Relaxed structures from a DFT study of these cases:
- an N vacancy with added F near the interface of Si3N4 on Si(001)
- an N vacancy near the interface of Si3N4 on Si(001)

They can include metastable forms and reference structures, such as a clean host or a free molecule. Learned potentials proposed many of the starting structures, and made any amorphous part.

A periodic cell (FH18N71Si163, charge +2), relaxed in r2SCAN:
253
Lattice="11.5491 0 0 0 11.5491 0 0.5542 0.4135 28.1478" pbc="T T T"
N 6.862 3.533 0.025
N 11.404 5.028 0.09
Si 6.57 8.955 0.055
N 6.564 10.643 0.125
H 0.108 5.994 0.261
N 4.041 3.934 0.47
N 4.165 0.224 0.578
Si 9.723 0.457 0.798
Si 9.93 4.559 0.984
Si 9.722 8.464 0.981
Si 2.484 3.46 1.149
Si 5.646 3.801 1.215
Si 2.558 11.52 1.243
Si 2.82 7.73 1.32
Si 5.655 11.42 1.416
Si 5.214 7.838 1.547
Si 9.978 2.373 2.212
Si 2.131 5.67 2.337
Si 9.775 6.393 2.377
Si 5.892 5.813 2.504
Si 9.636 10.211 2.482
Si 6.003 1.924 2.575
Si 2.171 9.638 2.574
Si 2.276 1.808 2.706
Si 5.724 9.682 2.929
Si 8.047 2.172 3.714
Si 0.194 6.067 3.694
Si 0.211 2.159 3.78
Si 7.879 6.059 3.766
Si 0.107 9.893 3.758
Si 3.973 5.781 3.88
Si 7.832 9.858 3.948
Si 4.157 1.943 4.049
Si 3.846 9.743 4.215
Si 0.195 4.121 5.097
Si 7.94 4.089 5.104
Si 0.177 7.939 5.131
Si 0.176 0.236 5.179
Si 7.904 0.284 5.211
Si 7.863 7.897 5.231
Si 4.058 3.94 5.293
Si 3.96 7.709 5.31
Si 4.013 0.134 5.481
Si 6.034 4.047 6.547
Si 9.841 4.072 6.498
Si 9.819 7.875 6.539
Si 9.822 0.196 6.579
Si 2.074 4.046 6.55
Si 2.031 7.862 6.601
Si 5.942 7.855 6.586
Si 2.022 0.219 6.671
Si 6.023 0.204 6.663
Si 9.826 2.165 7.892
Si 2.068 5.948 7.944
Si 5.985 5.95 7.942
Si 9.828 5.962 7.912
Si 9.819 9.791 7.927
Si 2.051 2.168 7.968
Si 5.99 2.161 7.96
Si 2.079 9.787 7.955
Si 5.985 9.779 7.95
Si 4.021 2.171 9.271
Si 7.926 2.164 9.287
Si 11.698 2.168 9.325
Si 11.722 5.95 9.313
Si 4.027 5.976 9.264
Si 7.909 5.966 9.289
Si 4.033 9.8 9.278
Si 7.898 9.777 9.31
Si 11.727 9.771 9.326
Si 4.036 0.206 10.573
Si 7.91 0.212 10.591
Si 11.727 0.198 10.605
Si 4.019 4.087 10.651
Si 7.895 4.075 10.679
Si 11.724 4.079 10.714
Si 11.737 7.842 10.71
Si 4.038 7.875 10.664
Si 7.898 7.857 10.688
Si 2.119 0.228 11.927
Si 5.965 0.248 11.904
Si 5.937 4.091 12.009
Si 5.955 7.859 12.045
Si 9.821 11.704 11.958
Si 2.126 4.105 12.053
Si 9.803 4.089 12.056
Si 9.81 7.834 12.069
Si 2.133 7.863 12.072
Si 6.039 9.885 13.24
Si 2.168 2.133 13.313
Si 5.904 2.145 13.306
Si 9.82 2.093 13.262
Si 9.815 9.794 13.348
Si 2.098 9.88 13.294
Si 5.937 5.944 13.48
Si 2.153 5.963 13.539
Si 9.77 5.958 13.517
Si 7.872 2.028 14.533
Si 4.092 9.994 14.5
Si 11.767 2.077 14.57
Si 7.896 9.759 14.686
Si 11.752 9.803 14.707
Si 4.022 2.225 14.771
Si 7.821 5.873 14.898
Si 11.732 6.006 14.86
Si 4.082 6.001 14.99
Si 4.16 8.224 15.943
Si 7.891 11.736 15.947
Si 11.588 0.243 16.006
Si 4.117 0.26 16.046
Si 11.629 3.91 16.005
Si 7.873 3.763 16.058
Si 7.783 7.88 16.142
Si 11.826 7.971 16.209
Si 4.128 3.957 16.459
Si 2.058 11.388 17.047
H 9.64 9.8 17.143
Si 9.787 3.181 17.288
Si 9.75 8.307 17.306
Si 9.693 0.711 17.369
Si 1.906 4.093 17.406
Si 2.363 8.522 17.35
Si 6.073 11.693 17.406
Si 5.921 8.524 17.469
Si 6.213 3.229 17.658
N 2.085 10.114 18.189
N 6.079 10.127 18.19
N 6.287 1.559 18.456
N 2.761 7.317 18.523
N 5.648 7.356 18.724
F 0.906 1.223 18.77
N 9.793 4.003 18.872
H 6.411 6.697 18.853
H 11.596 7.163 18.902
H 6.786 10.078 18.936
N 6.657 4.329 18.962
N 1.34 4.503 18.966
N 4.019 5.061 19.443
Si 4.192 6.794 19.413
N 11.103 9.917 19.478
Si 9.856 11.144 19.526
Si 1.363 7.305 19.555
Si 9.805 8.694 19.614
Si 8.225 4.061 19.702
Si 11.299 4.202 19.764
Si 1.23 10.129 19.775
N 8.679 10.011 20.095
Si 6.417 1.671 20.238
Si 5.372 4.27 20.206
Si 2.494 4.882 20.313
Si 0.507 1.221 20.373
N 1.682 8.719 20.506
N 10.448 0.724 20.627
N 7.819 2.617 20.642
N 5.095 2.675 20.704
N 0.445 2.874 20.662
N 1.753 6.319 20.84
H 9.832 1.475 20.941
H 4.018 10.282 20.871
N 1.555 11.48 20.875
N 9.297 7.738 20.98
N 8.399 5.047 21.103
H 6.101 8.621 21.078
N 4.168 7.146 21.179
N 10.963 5.061 21.254
N 5.993 0.533 21.504
Si 2.6 7.727 21.541
H 6.527 5.768 21.608
Si 8.332 9.175 21.617
N 5.788 5.078 21.672
Si 9.606 6.147 21.696
N 3.101 4.343 21.831
N 6.609 9.18 21.761
N 3.991 10.374 21.888
Si 8.278 3.6 22.03
Si 11.246 3.518 22.076
Si 4.885 1.766 22.171
Si 4.301 5.687 22.236
Si 5.705 10.546 22.314
Si 2.664 11.435 22.286
N 3.168 1.545 22.376
N 9.778 2.813 22.409
H 11.6 8.798 22.549
H 11.031 11.492 22.816
Si 2.515 3.077 22.865
N 11.314 7.96 23.044
N 2.416 8.078 23.12
N 0.824 3.018 23.217
N 8.974 9.525 23.224
N 9.306 6.403 23.425
N 7.974 3.804 23.735
N 8.229 0.936 23.85
N 5.446 2.019 23.816
Si 9.83 8.074 23.845
N 2.113 10.815 23.844
N 10.904 11.497 23.827
Si 9.097 2.413 23.931
N 4.228 5.936 23.925
Si 1.11 7.414 23.936
N 6.06 10.809 24.011
N 1.365 5.769 24.08
Si 9.235 11.071 24.185
H 4.455 7.906 24.254
N 3.091 3.516 24.388
Si 2.68 9.222 24.353
Si 6.596 0.869 24.451
H 0.611 5.266 24.547
Si 8.396 5.324 24.5
N 4.317 8.807 24.702
Si 2.831 5.192 24.756
Si 0.806 11.523 24.799
Si 11.985 2.729 24.853
N 7.051 6.304 24.89
Si 5.508 5.634 25.033
N 10.279 2.503 25.085
Si 4.479 2.785 25.082
N 1.408 8.407 25.337
Si 5.571 9.755 25.305
N 1.301 1.474 25.538
N 10.104 8.391 25.561
N 5.247 4.132 25.797
N 11.955 4.079 25.899
N 8.813 10.831 25.855
N 9.126 4.884 26.021
N 6.585 1.005 26.188
N 11.903 10.695 26.166
N 3.933 1.72 26.318
Si 10.315 3.721 26.264
N 6.99 8.838 26.287
Si 11.673 9.018 26.283
Si 8.826 9.221 26.363
N 2.818 5.336 26.489
Si 6.775 7.076 26.456
N 4.753 10.572 26.527
N 5.2 6.513 26.575
Si 2.315 1.71 26.949
Si 5.046 0.625 27.008
H 4.055 10.027 27.018
Si 8.012 11.938 27.035
Si 4.446 5.059 27.079
Si 1.421 4.571 27.164
H 10.28 3.256 27.646
Si 8.59 5.084 27.692
N 7.801 6.585 27.696
Si 12.011 11.064 27.843
N 9.052 1.33 27.892
N 2.063 3.178 27.939
H 2.998 8.33 28.036
N 11.616 9.23 28.045
N 2.047 11.878 28.002
H 7.753 2.978 28.116
H 8.391 7.314 28.085
N 8.851 9.003 28.071

A periodic cell (FH18N71Si163), relaxed in r2SCAN:
253
Lattice="11.5491 0 0 0 11.5491 0 0.5542 0.4135 28.1478" pbc="T T T"
N 6.851 3.531 0.023
Si 6.557 8.951 0.042
N 11.392 5.028 0.088
N 6.552 10.638 0.119
H 0.099 5.992 0.268
N 4.031 3.934 0.46
N 4.156 0.224 0.57
Si 9.709 0.451 0.796
Si 9.916 4.559 0.982
Si 9.709 8.457 0.975
Si 2.474 3.462 1.144
Si 5.633 3.8 1.211
Si 2.551 11.52 1.241
Si 2.818 7.73 1.325
Si 5.646 11.418 1.409
Si 5.212 7.837 1.548
Si 9.968 2.368 2.212
Si 2.127 5.669 2.339
Si 9.768 6.39 2.379
Si 5.886 5.81 2.505
Si 9.63 10.203 2.48
Si 5.995 1.921 2.573
Si 2.17 9.64 2.578
Si 2.272 1.809 2.704
Si 5.722 9.684 2.928
Si 8.04 2.167 3.719
Si 0.19 6.065 3.696
Si 0.206 2.155 3.781
Si 7.874 6.054 3.77
Si 0.104 9.891 3.762
Si 3.97 5.779 3.884
Si 7.829 9.854 3.953
Si 4.152 1.938 4.053
Si 3.848 9.742 4.22
Si 0.197 4.117 5.101
Si 7.94 4.084 5.112
Si 0.18 7.935 5.135
Si 0.178 0.233 5.186
Si 7.905 0.279 5.221
Si 7.863 7.892 5.238
Si 4.059 3.936 5.297
Si 3.962 7.708 5.315
Si 4.018 0.131 5.491
Si 9.845 4.069 6.505
Si 9.825 7.87 6.544
Si 9.825 0.193 6.591
Si 2.077 4.042 6.557
Si 6.034 4.043 6.555
Si 5.944 7.849 6.595
Si 2.035 7.858 6.609
Si 2.026 0.215 6.683
Si 6.027 0.199 6.68
Si 9.835 2.165 7.906
Si 9.839 5.959 7.922
Si 9.831 9.783 7.937
Si 2.059 2.166 7.98
Si 5.998 2.161 7.975
Si 2.075 5.944 7.954
Si 5.989 5.944 7.952
Si 2.088 9.781 7.968
Si 5.994 9.769 7.967
Si 4.031 2.171 9.288
Si 7.937 2.17 9.305
Si 11.708 2.167 9.343
Si 0.184 5.946 9.329
Si 4.032 5.972 9.28
Si 7.917 5.962 9.293
Si 0.19 9.762 9.343
Si 4.043 9.791 9.296
Si 7.915 9.758 9.323
Si 4.046 0.202 10.585
Si 7.925 0.202 10.586
Si 11.744 0.192 10.618
Si 4.028 4.086 10.675
Si 7.913 4.088 10.701
Si 11.743 4.078 10.736
Si 7.922 7.836 10.71
Si 11.757 7.835 10.734
Si 4.048 7.865 10.688
Si 2.135 0.226 11.947
Si 5.988 0.24 11.903
Si 5.952 4.102 12.03
Si 9.827 11.693 11.957
Si 2.141 4.101 12.09
Si 9.826 4.098 12.084
Si 5.977 7.844 12.058
Si 9.834 7.809 12.101
Si 2.149 7.853 12.107
Si 6.053 9.874 13.236
Si 2.177 2.124 13.344
Si 5.927 2.14 13.297
Si 9.83 2.083 13.252
Si 2.116 9.877 13.316
Si 9.841 9.785 13.352
Si 5.936 5.947 13.526
Si 9.844 5.947 13.588
Si 2.178 5.959 13.589
Si 7.891 2.027 14.531
Si 4.125 10.01 14.506
Si 11.748 2.065 14.575
Si 7.912 9.762 14.68
Si 11.755 9.833 14.715
Si 4.072 2.219 14.767
Si 7.85 5.864 14.907
Si 11.805 5.967 14.985
Si 4.09 5.982 15.07
Si 11.685 0.237 16.025
Si 4.116 0.254 16.032
Si 4.157 8.261 15.967
Si 7.918 11.737 15.95
Si 7.916 3.757 16.067
Si 11.777 3.827 16.088
Si 7.804 7.88 16.139
Si 0.337 8.034 16.239
Si 4.084 3.902 16.494
H 9.623 9.803 17.165
Si 2.13 0.325 17.268
Si 9.841 3.163 17.272
Si 9.778 8.311 17.29
Si 9.734 0.699 17.35
Si 2.404 8.77 17.405
Si 6.073 11.706 17.374
Si 5.94 8.543 17.465
Si 6.212 3.237 17.628
Si 1.987 3.301 17.569
N 6.098 10.145 18.176
N 2.117 10.35 18.275
N 6.289 1.562 18.446
N 2.815 7.459 18.507
N 5.682 7.392 18.748
H 6.425 6.705 18.845
H 11.627 7.149 18.809
F 0.458 0.977 18.921
N 9.812 3.972 18.874
H 6.831 10.098 18.899
N 1.387 4.32 18.977
N 6.678 4.327 18.953
N 4.043 5.105 19.421
Si 4.2 6.842 19.397
Si 1.381 7.335 19.471
N 11.063 9.924 19.507
Si 9.781 11.128 19.541
Si 9.799 8.675 19.6
Si 8.246 4.042 19.691
Si 11.341 4.129 19.756
Si 1.2 10.178 19.785
N 8.615 9.948 20.052
Si 6.4 1.683 20.212
Si 5.384 4.297 20.178
Si 2.497 4.871 20.231
Si 11.846 1.125 20.537
N 1.627 8.729 20.486
N 7.805 2.613 20.653
N 5.089 2.702 20.694
N 11.882 2.774 20.708
N 1.753 6.32 20.743
N 10.252 0.594 20.824
H 3.958 10.27 20.879
N 9.293 7.722 20.983
H 6.079 8.653 21.042
N 1.446 11.468 20.991
H 9.626 1.345 21.11
N 8.4 5.038 21.098
N 10.977 5.039 21.245
N 4.146 7.169 21.177
N 5.968 0.544 21.49
Si 2.557 7.722 21.495
H 6.501 5.803 21.602
Si 8.303 9.154 21.591
N 5.778 5.096 21.664
Si 9.617 6.127 21.679
N 3.072 4.365 21.801
N 6.577 9.179 21.76
N 3.957 10.395 21.893
Si 8.242 3.607 22.034
Si 4.865 1.782 22.148
Si 11.207 3.512 22.085
Si 4.273 5.698 22.203
Si 5.677 10.557 22.292
Si 2.631 11.454 22.302
N 3.152 1.56 22.37
N 9.738 2.838 22.451
H 11.573 8.752 22.469
Si 2.489 3.098 22.833
H 11.014 11.434 22.83
N 11.292 7.958 23.033
N 2.386 8.082 23.088
N 0.801 3.029 23.226
N 8.945 9.519 23.213
N 9.296 6.391 23.419
N 5.426 2.019 23.807
N 7.923 3.809 23.751
Si 9.807 8.07 23.824
N 10.888 11.479 23.84
N 8.208 0.938 23.857
N 4.209 5.939 23.909
Si 1.09 7.417 23.915
N 2.111 10.827 23.873
Si 9.057 2.426 23.951
N 6.036 10.811 24
N 1.348 5.774 24.074
H 4.439 7.908 24.228
Si 9.213 11.065 24.173
Si 2.66 9.219 24.326
Si 6.571 0.869 24.439
N 3.071 3.521 24.368
H 0.591 5.266 24.524
Si 8.377 5.327 24.491
Si 2.816 5.195 24.738
N 4.294 8.801 24.691
Si 0.79 11.519 24.808
Si 11.961 2.73 24.851
N 7.033 6.31 24.887
Si 5.488 5.636 25.013
N 10.252 2.498 25.1
Si 4.456 2.787 25.062
N 1.391 8.405 25.321
Si 5.545 9.758 25.287
N 1.273 1.476 25.548
N 10.088 8.388 25.549
N 5.229 4.133 25.783
N 8.794 10.826 25.849
N 11.934 4.08 25.901
N 9.108 4.889 26.02
N 6.567 1.002 26.183
N 11.889 10.689 26.175
N 3.914 1.724 26.31
Si 10.296 3.724 26.265
N 6.973 8.836 26.285
Si 11.659 9.012 26.271
Si 6.754 7.074 26.448
Si 8.812 9.216 26.352
N 2.803 5.331 26.479
N 4.737 10.571 26.52
N 5.18 6.512 26.566
Si 2.298 1.711 26.946
Si 5.028 0.627 26.996
H 4.028 10.031 26.999
Si 7.996 11.932 27.025
Si 4.431 5.056 27.064
Si 1.407 4.571 27.157
H 10.26 3.266 27.651
Si 8.574 5.087 27.688
N 7.776 6.583 27.694
Si 12 11.055 27.846
N 9.037 1.32 27.89
N 2.049 3.179 27.939
H 2.993 8.332 28.042
N 11.605 9.217 28.042
N 2.036 11.877 28.004
H 7.744 2.977 28.115
H 8.369 7.314 28.077
N 8.839 8.997 28.063

A periodic cell (FH18N71Si163, charge +2), relaxed in r2SCAN:
253
Lattice="11.5491 0 0 0 11.5491 0 0.5542 0.4135 28.1478" pbc="T T T"
N 6.837 3.508 0.02
N 11.388 5.006 0.053
Si 6.555 8.933 0.055
N 6.555 10.623 0.125
H 0.083 5.977 0.211
N 4.022 3.927 0.457
N 4.159 0.223 0.574
Si 9.712 0.443 0.791
Si 9.927 4.532 0.968
Si 9.711 8.44 0.985
Si 2.462 3.457 1.133
Si 5.625 3.793 1.209
Si 2.553 11.521 1.243
Si 2.812 7.733 1.324
Si 5.649 11.413 1.413
Si 5.203 7.831 1.553
Si 9.978 2.362 2.207
Si 2.123 5.672 2.333
Si 9.774 6.372 2.366
Si 5.887 5.807 2.5
Si 9.633 10.201 2.476
Si 5.996 1.922 2.573
Si 2.17 9.644 2.579
Si 2.271 1.815 2.702
Si 5.723 9.681 2.93
Si 8.046 2.184 3.708
Si 0.193 6.076 3.694
Si 0.211 2.171 3.782
Si 7.878 6.063 3.76
Si 0.107 9.906 3.761
Si 3.969 5.791 3.877
Si 7.833 9.87 3.947
Si 4.153 1.957 4.046
Si 3.848 9.756 4.218
Si 0.205 4.136 5.103
Si 7.949 4.101 5.103
Si 0.185 7.952 5.134
Si 0.184 0.252 5.182
Si 7.912 0.301 5.207
Si 7.873 7.909 5.225
Si 4.066 3.954 5.293
Si 3.969 7.723 5.31
Si 4.02 0.151 5.48
Si 6.044 4.071 6.544
Si 9.85 4.098 6.501
Si 9.828 7.899 6.541
Si 9.83 0.224 6.58
Si 2.089 4.073 6.558
Si 2.045 7.883 6.607
Si 5.956 7.882 6.582
Si 2.033 0.246 6.675
Si 6.034 0.235 6.658
Si 9.842 2.194 7.897
Si 6.008 5.979 7.936
Si 9.844 5.99 7.919
Si 6.006 9.813 7.944
Si 9.835 9.822 7.927
Si 2.074 2.197 7.976
Si 6.008 2.19 7.96
Si 2.098 5.975 7.96
Si 2.1 9.816 7.958
Si 4.05 2.211 9.281
Si 7.942 2.204 9.292
Si 11.718 2.208 9.328
Si 0.195 5.987 9.318
Si 4.07 6.019 9.278
Si 7.922 6.005 9.295
Si 0.197 9.811 9.325
Si 4.062 9.847 9.277
Si 7.917 9.822 9.312
Si 4.072 0.248 10.585
Si 11.755 0.24 10.606
Si 7.938 0.257 10.6
Si 4.078 4.128 10.666
Si 7.918 4.116 10.687
Si 11.753 4.119 10.72
Si 0.215 7.887 10.709
Si 4.085 7.933 10.671
Si 7.916 7.904 10.688
Si 2.149 0.28 11.928
Si 6.001 0.292 11.927
Si 9.854 0.211 11.964
Si 2.174 4.173 12.039
Si 5.988 4.122 12.06
Si 9.826 4.139 12.059
Si 2.172 7.929 12.054
Si 5.995 7.937 12.076
Si 9.828 7.892 12.057
Si 9.862 2.15 13.274
Si 2.237 2.206 13.288
Si 9.847 9.847 13.343
Si 2.133 9.931 13.295
Si 6.091 9.962 13.305
Si 5.977 2.16 13.369
Si 2.196 6.039 13.517
Si 5.969 6.013 13.495
Si 9.789 6.021 13.503
Si 0.293 2.208 14.531
Si 4.114 10.064 14.525
Si 7.962 2.035 14.617
Si 11.773 9.873 14.687
Si 4.056 2.258 14.794
Si 11.765 6.119 14.808
Si 7.979 9.864 14.751
Si 7.854 5.964 14.907
Si 4.104 6.067 14.992
Si 11.749 0.345 15.904
Si 7.88 3.845 16.043
Si 11.691 4.063 15.962
Si 4.172 8.287 15.958
Si 8.099 0.238 16.14
Si 4.159 0.298 16.093
Si 7.83 7.969 16.173
Si 11.824 8.044 16.198
Si 4.151 4.014 16.455
Si 9.834 3.378 17.216
Si 2.087 11.521 17.178
Si 2.338 8.558 17.333
H 9.742 9.897 17.326
Si 10.069 0.983 17.409
Si 1.937 4.202 17.406
Si 9.781 8.39 17.375
Si 6.141 11.719 17.41
Si 5.936 8.569 17.479
Si 6.223 3.268 17.652
N 1.931 10.14 18.189
N 6.075 10.165 18.218
N 6.274 1.596 18.437
F 1.644 1.382 18.548
N 2.786 7.313 18.473
N 5.663 7.379 18.711
N 9.768 4.117 18.828
H 11.658 7.24 18.898
N 6.654 4.349 18.969
N 1.336 4.514 18.983
H 6.471 6.816 18.956
H 6.748 10.106 18.994
N 10.632 0.631 19.075
N 4.022 5.067 19.438
Si 4.216 6.796 19.388
Si 1.425 7.335 19.55
Si 8.219 4.05 19.694
Si 11.267 4.209 19.728
Si 9.723 8.63 19.71
Si 1.186 10.075 19.821
Si 0.542 1.207 19.875
N 11.075 9.697 19.943
Si 6.409 1.654 20.212
Si 5.372 4.256 20.202
N 8.63 9.979 20.223
Si 9.999 11.023 20.224
Si 2.495 4.908 20.305
N 11.838 2.733 20.475
N 1.886 8.745 20.466
N 7.821 2.572 20.585
N 5.089 2.659 20.686
N 1.765 6.345 20.843
H 3.963 10.247 20.835
N 1.4 11.534 20.776
N 9.155 7.631 21.02
N 8.408 4.956 21.138
N 4.211 7.12 21.177
N 10.97 4.957 21.265
H 5.928 8.44 21.308
N 5.975 0.506 21.481
Si 2.661 7.724 21.543
H 10.071 11.762 21.49
N 5.788 5.03 21.683
H 6.56 5.685 21.65
Si 9.595 6.062 21.733
Si 8.218 9.066 21.688
N 3.089 4.331 21.807
N 6.5 9.123 21.806
N 3.918 10.391 21.845
Si 11.208 3.332 21.977
Si 8.304 3.477 22.005
Si 4.875 1.743 22.145
Si 4.309 5.655 22.229
Si 2.587 11.46 22.226
N 3.151 1.536 22.317
Si 5.637 10.534 22.303
N 9.767 2.632 22.377
H 11.54 8.76 22.516
Si 2.501 3.058 22.825
H 11.039 11.358 22.862
N 11.281 7.915 23.015
N 0.813 2.941 23.133
N 2.405 8.067 23.108
N 8.914 9.439 23.266
N 9.323 6.324 23.459
N 8.004 3.723 23.712
N 5.42 1.994 23.797
N 2.056 10.81 23.786
N 8.203 0.87 23.864
Si 9.104 2.326 23.922
N 4.216 5.913 23.913
Si 1.094 7.393 23.904
Si 9.814 8.008 23.863
N 10.868 11.416 23.859
N 1.36 5.75 24.037
N 6.001 10.798 24.004
Si 9.195 11.002 24.202
H 4.402 7.88 24.287
Si 2.646 9.223 24.327
Si 6.566 0.843 24.448
N 3.059 3.488 24.359
H 0.59 5.233 24.455
Si 8.392 5.239 24.501
Si 2.813 5.17 24.732
N 4.278 8.8 24.699
Si 11.993 2.704 24.796
Si 0.781 11.499 24.804
N 7.052 6.239 24.878
Si 5.497 5.598 25.018
N 10.296 2.449 25.062
Si 4.45 2.756 25.062
N 1.379 8.393 25.304
Si 5.542 9.736 25.303
N 1.292 1.452 25.517
N 10.098 8.354 25.573
N 5.219 4.1 25.778
N 11.955 4.055 25.843
N 8.798 10.79 25.875
N 9.111 4.798 26.023
N 6.569 0.981 26.184
Si 10.328 3.66 26.247
N 11.92 10.667 26.178
N 3.914 1.694 26.302
N 6.975 8.801 26.279
Si 11.663 8.994 26.284
Si 6.773 7.037 26.437
Si 8.812 9.179 26.372
N 2.803 5.319 26.462
N 4.742 10.549 26.538
N 5.192 6.485 26.552
Si 2.297 1.69 26.937
Si 5.031 0.609 27.005
H 4.042 10.007 27.028
Si 7.999 11.913 27.034
Si 1.404 4.549 27.126
Si 4.428 5.037 27.06
H 10.355 3.219 27.639
Si 8.581 5.038 27.684
N 7.805 6.547 27.671
N 9.041 1.315 27.88
N 2.048 3.165 27.917
Si 12.006 11.042 27.852
H 2.992 8.34 28.04
N 11.604 9.206 28.048
N 2.038 11.869 28.005
H 7.72 2.95 28.116
H 8.374 7.278 28.085
N 8.833 8.969 28.08
